Relaxed structures from a DFT study of CH2C(CH)O adsorbed on Rh(111)

They can include metastable forms and reference structures, such as a clean host or a free molecule. Learned potentials proposed many of the starting structures, and made any amorphous part.

A slab (C3H3ORh64), relaxed in rev-vdW-DF2 with the first 32 atoms held:
71
Lattice="10.7803 0 0 -5.3901 9.336 0 0 0 22.5" pbc="T T F"
Rh 0 1.556 6
Rh 2.695 1.556 6
Rh 5.39 1.556 6
Rh 8.085 1.556 6
Rh -1.347 3.89 6
Rh 1.347 3.89 6
Rh 4.043 3.89 6
Rh 6.738 3.89 6
Rh -2.695 6.224 6
Rh 0 6.224 6
Rh 2.695 6.224 6
Rh 5.39 6.224 6
Rh -4.043 8.558 6
Rh -1.348 8.558 6
Rh 1.348 8.558 6
Rh 4.043 8.558 6
Rh 1.347 0.778 8.2
Rh 4.043 0.778 8.2
Rh 6.738 0.778 8.2
Rh 9.433 0.778 8.2
Rh 0 3.112 8.2
Rh 2.695 3.112 8.2
Rh 5.39 3.112 8.2
Rh 8.085 3.112 8.2
Rh -1.347 5.446 8.2
Rh 1.347 5.446 8.2
Rh 4.043 5.446 8.2
Rh 6.738 5.446 8.2
Rh -2.695 7.78 8.2
Rh 0 7.78 8.2
Rh 2.695 7.78 8.2
Rh 5.39 7.78 8.2
Rh 2.692 0.001 10.354
Rh 1.341 2.336 10.358
Rh 4.035 2.342 10.368
Rh 6.736 2.327 10.361
Rh 9.424 2.33 10.364
Rh 0.001 4.676 10.37
Rh 2.693 4.687 10.39
Rh 5.381 4.671 10.357
Rh 8.081 4.666 10.358
Rh -1.339 6.998 10.364
Rh 1.355 7.005 10.374
Rh 4.031 7.004 10.381
Rh 6.728 7.001 10.362
Rh -0.005 9.332 10.356
Rh 2.698 9.321 10.391
Rh 5.37 9.324 10.391
Rh -0.003 1.562 12.524
Rh 2.683 1.553 12.524
Rh 5.378 1.556 12.53
Rh 8.07 1.582 12.535
Rh -1.355 3.89 12.528
Rh 1.328 3.86 12.527
Rh 4.046 3.863 12.531
Rh 6.737 3.888 12.523
Rh -2.688 6.22 12.521
Rh -0.026 6.21 12.549
Rh 5.438 6.208 12.515
Rh -4.033 8.558 12.523
Rh -1.372 8.568 12.516
Rh 1.299 8.618 12.597
Rh 4.058 8.579 12.597
Rh 2.713 6.159 12.757
C 1.551 7.394 14.116
C 2.923 7.223 14.627
O 3.807 8.197 14.598
H 0.732 6.958 14.726
C 3.284 5.856 14.877
H 4.33 5.642 15.109
H 2.547 5.173 15.307

A slab (C3H3ORh64), relaxed in rev-vdW-DF2 with the first 32 atoms held:
71
Lattice="10.7803 0 0 -5.3901 9.336 0 0 0 22.5" pbc="T T F"
Rh 0 1.556 6
Rh 2.695 1.556 6
Rh 5.39 1.556 6
Rh 8.085 1.556 6
Rh -1.347 3.89 6
Rh 1.347 3.89 6
Rh 4.043 3.89 6
Rh 6.738 3.89 6
Rh -2.695 6.224 6
Rh 0 6.224 6
Rh 2.695 6.224 6
Rh 5.39 6.224 6
Rh -4.043 8.558 6
Rh -1.348 8.558 6
Rh 1.348 8.558 6
Rh 4.043 8.558 6
Rh 1.347 0.778 8.2
Rh 4.043 0.778 8.2
Rh 6.738 0.778 8.2
Rh 9.433 0.778 8.2
Rh 0 3.112 8.2
Rh 2.695 3.112 8.2
Rh 5.39 3.112 8.2
Rh 8.085 3.112 8.2
Rh -1.347 5.446 8.2
Rh 1.347 5.446 8.2
Rh 4.043 5.446 8.2
Rh 6.738 5.446 8.2
Rh -2.695 7.78 8.2
Rh 0 7.78 8.2
Rh 2.695 7.78 8.2
Rh 5.39 7.78 8.2
Rh -0.001 0.004 10.369
Rh 2.697 0 10.36
Rh 5.389 0.002 10.362
Rh 8.084 0.007 10.357
Rh -1.348 2.347 10.384
Rh 1.342 2.336 10.359
Rh 4.044 2.337 10.361
Rh 6.743 2.358 10.39
Rh -2.693 4.674 10.379
Rh -0.024 4.66 10.388
Rh 2.69 4.666 10.363
Rh 5.412 4.662 10.387
Rh -1.356 6.995 10.364
Rh 1.331 6.99 10.374
Rh 4.048 6.993 10.359
Rh 6.733 6.999 10.355
Rh 0.022 1.529 12.532
Rh 5.385 1.545 12.526
Rh 8.081 1.506 12.511
Rh 2.699 1.557 12.527
Rh 1.389 3.882 12.528
Rh 4.03 3.892 12.526
Rh 0.022 6.238 12.549
Rh 2.699 6.225 12.526
Rh 5.386 6.24 12.525
Rh 1.35 8.547 12.524
Rh 4.041 8.546 12.525
Rh -4.038 8.558 12.527
Rh -1.344 8.594 12.529
Rh 6.709 3.877 12.594
Rh -2.702 6.298 12.589
Rh -1.289 3.828 12.752
C -1.765 5.481 14.111
O 7.175 3.941 14.587
C -2.315 4.206 14.61
H -0.987 5.968 14.735
C -1.333 3.193 14.868
H 9.088 2.187 15.105
H -0.369 3.472 15.301

A slab (C3H3ORh64), relaxed in rev-vdW-DF2 with the first 32 atoms held:
71
Lattice="10.7803 0 0 -5.3901 9.336 0 0 0 22.5" pbc="T T F"
Rh 0 1.556 6
Rh 2.695 1.556 6
Rh 5.39 1.556 6
Rh 8.085 1.556 6
Rh -1.347 3.89 6
Rh 1.347 3.89 6
Rh 4.043 3.89 6
Rh 6.738 3.89 6
Rh -2.695 6.224 6
Rh 0 6.224 6
Rh 2.695 6.224 6
Rh 5.39 6.224 6
Rh -4.043 8.558 6
Rh -1.348 8.558 6
Rh 1.348 8.558 6
Rh 4.043 8.558 6
Rh 1.347 0.778 8.2
Rh 4.043 0.778 8.2
Rh 6.738 0.778 8.2
Rh 9.433 0.778 8.2
Rh 0 3.112 8.2
Rh 2.695 3.112 8.2
Rh 5.39 3.112 8.2
Rh 8.085 3.112 8.2
Rh -1.347 5.446 8.2
Rh 1.347 5.446 8.2
Rh 4.043 5.446 8.2
Rh 6.738 5.446 8.2
Rh -2.695 7.78 8.2
Rh 0 7.78 8.2
Rh 2.695 7.78 8.2
Rh 5.39 7.78 8.2
Rh -4.047 7.015 10.347
Rh 2.69 0.015 10.358
Rh 5.393 0.014 10.364
Rh 1.342 2.339 10.365
Rh 6.734 2.338 10.375
Rh 9.427 2.328 10.364
Rh 4.04 2.373 10.408
Rh -0.001 4.673 10.356
Rh 2.695 4.68 10.383
Rh 5.37 4.665 10.375
Rh 8.076 4.672 10.361
Rh -1.346 7.012 10.359
Rh 1.351 7.008 10.359
Rh 4.041 7.004 10.372
Rh 2.698 9.327 10.371
Rh 5.374 9.325 10.381
Rh -0.019 1.541 12.537
Rh 8.104 1.523 12.538
Rh 2.693 1.572 12.529
Rh 5.394 1.566 12.538
Rh -1.359 3.879 12.522
Rh 1.3 3.856 12.518
Rh 6.756 3.888 12.531
Rh -2.676 6.233 12.524
Rh -0.051 6.231 12.517
Rh 5.49 6.239 12.541
Rh -4.008 8.583 12.518
Rh -1.354 8.58 12.525
Rh 1.316 8.584 12.52
Rh 2.568 6.222 12.606
Rh 4.043 3.933 12.667
Rh 4.05 8.489 12.711
C 4.591 7.076 14.139
C 3.614 5.998 14.496
O 4.056 4.735 14.577
C 2.242 6.293 14.756
H 5.226 7.491 14.94
H 1.613 5.481 15.133
H 1.971 7.302 15.077

A slab (C3H3ORh64), relaxed in rev-vdW-DF2 with the first 32 atoms held:
71
Lattice="10.7803 0 0 -5.3901 9.336 0 0 0 22.5" pbc="T T F"
Rh 0 1.556 6
Rh 2.695 1.556 6
Rh 5.39 1.556 6
Rh 8.085 1.556 6
Rh -1.347 3.89 6
Rh 1.347 3.89 6
Rh 4.043 3.89 6
Rh 6.738 3.89 6
Rh -2.695 6.224 6
Rh 0 6.224 6
Rh 2.695 6.224 6
Rh 5.39 6.224 6
Rh -4.043 8.558 6
Rh -1.348 8.558 6
Rh 1.348 8.558 6
Rh 4.043 8.558 6
Rh 1.347 0.778 8.2
Rh 4.043 0.778 8.2
Rh 6.738 0.778 8.2
Rh 9.433 0.778 8.2
Rh 0 3.112 8.2
Rh 2.695 3.112 8.2
Rh 5.39 3.112 8.2
Rh 8.085 3.112 8.2
Rh -1.347 5.446 8.2
Rh 1.347 5.446 8.2
Rh 4.043 5.446 8.2
Rh 6.738 5.446 8.2
Rh -2.695 7.78 8.2
Rh 0 7.78 8.2
Rh 2.695 7.78 8.2
Rh 5.39 7.78 8.2
Rh 1.334 2.339 10.36
Rh 4.035 2.332 10.356
Rh 6.733 2.334 10.355
Rh 9.425 2.334 10.363
Rh -2.692 4.671 10.361
Rh 0.003 4.685 10.377
Rh 2.687 4.701 10.402
Rh 5.385 4.671 10.357
Rh -1.342 7.008 10.361
Rh 1.345 7.007 10.375
Rh 4.034 7.011 10.359
Rh 6.735 7 10.369
Rh -2.697 9.331 10.356
Rh 0.005 9.327 10.367
Rh 2.682 9.329 10.379
Rh 5.361 9.317 10.401
Rh -0.01 1.542 12.528
Rh 2.682 1.548 12.521
Rh 5.364 1.585 12.522
Rh 8.089 1.601 12.519
Rh 1.34 3.843 12.522
Rh 4.061 3.85 12.53
Rh -1.352 3.892 12.533
Rh 6.743 3.892 12.525
Rh -2.67 6.221 12.531
Rh 5.431 6.198 12.519
Rh -4.034 8.554 12.53
Rh -1.377 8.569 12.517
Rh -0.004 6.226 12.637
Rh 4.045 8.561 12.592
Rh 1.301 8.654 12.623
Rh 2.769 6.116 12.674
C 1.298 6.303 14.141
O 3.288 7.523 14.328
C 1.921 7.617 14.439
C 1.284 8.832 14.784
H 1.24 5.554 14.946
H 7.299 0.318 15.144
H 0.261 8.795 15.165

A slab (C3H3ORh64), relaxed in rev-vdW-DF2 with the first 32 atoms held:
71
Lattice="10.7803 0 0 -5.3901 9.336 0 0 0 22.5" pbc="T T F"
Rh 0 1.556 6
Rh 2.695 1.556 6
Rh 5.39 1.556 6
Rh 8.085 1.556 6
Rh -1.347 3.89 6
Rh 1.347 3.89 6
Rh 4.043 3.89 6
Rh 6.738 3.89 6
Rh -2.695 6.224 6
Rh 0 6.224 6
Rh 2.695 6.224 6
Rh 5.39 6.224 6
Rh -4.043 8.558 6
Rh -1.348 8.558 6
Rh 1.348 8.558 6
Rh 4.043 8.558 6
Rh 1.347 0.778 8.2
Rh 4.043 0.778 8.2
Rh 6.738 0.778 8.2
Rh 9.433 0.778 8.2
Rh 0 3.112 8.2
Rh 2.695 3.112 8.2
Rh 5.39 3.112 8.2
Rh 8.085 3.112 8.2
Rh -1.347 5.446 8.2
Rh 1.347 5.446 8.2
Rh 4.043 5.446 8.2
Rh 6.738 5.446 8.2
Rh -2.695 7.78 8.2
Rh 0 7.78 8.2
Rh 2.695 7.78 8.2
Rh 5.39 7.78 8.2
Rh 1.334 7.014 10.345
Rh -0.002 0.001 10.363
Rh 1.345 2.336 10.364
Rh 4.04 2.332 10.367
Rh 6.733 2.329 10.364
Rh 9.428 2.338 10.367
Rh -2.694 4.674 10.365
Rh -0.003 4.679 10.372
Rh 2.691 4.682 10.375
Rh 5.386 4.67 10.362
Rh -4.043 7.004 10.366
Rh -1.347 7.015 10.378
Rh 4.029 6.999 10.377
Rh -2.69 9.333 10.375
Rh -0.012 9.327 10.382
Rh 2.691 9.333 10.367
Rh -0.007 1.559 12.528
Rh 2.688 1.562 12.529
Rh 5.387 1.574 12.53
Rh 8.076 1.556 12.533
Rh -1.355 3.895 12.532
Rh 1.343 3.865 12.525
Rh 4.04 3.891 12.528
Rh 6.732 3.893 12.53
Rh -2.713 6.217 12.528
Rh 5.386 6.224 12.528
Rh -4.053 8.559 12.529
Rh 4.061 8.571 12.524
Rh -0.014 6.209 12.588
Rh 2.693 6.22 12.58
Rh -1.371 8.562 12.646
Rh 1.357 8.591 12.603
C 1.12 7.181 14.018
H 2.006 6.707 14.543
C -1.025 8.419 14.703
H 4.794 0.058 14.996
C -0.032 7.328 14.999
H -1.965 8.243 15.246
O -0.118 6.595 15.973
